Relaxed structures: Sc4Co3Ga

In Sc4Co3Ga, a fraction x of the Ga atoms was replaced by Ge. Every composition used one cell of 16 atoms with 2 of these sites, and the atoms and the lattice relaxed.

Sc4Co3Ga (P4/mmm), spin-polarized, relaxed in PBEsol (VASP):
{"group": "P4/mmm", "cell": {"a": 3.115, "c": 12.757}, "sites": [["Co", "1c", 0.5, 0.5, 0], ["Co", "2h", 0.5, 0.5, 0.2419], ["Ga", "1d", 0.5, 0.5, 0.5], ["Sc", "2g", 0, 0, 0.1192], ["Sc", "2g", 0, 0, 0.3573]]}

Sc4Co3Ge (P4/mmm), spin-polarized, relaxed in PBEsol (VASP):
{"group": "P4/mmm", "cell": {"a": 3.132, "c": 12.65}, "sites": [["Co", "1c", 0.5, 0.5, 0], ["Co", "2h", 0.5, 0.5, 0.2451], ["Ge", "1d", 0.5, 0.5, 0.5], ["Sc", "2g", 0, 0, 0.12], ["Sc", "2g", 0, 0, 0.3597]]}
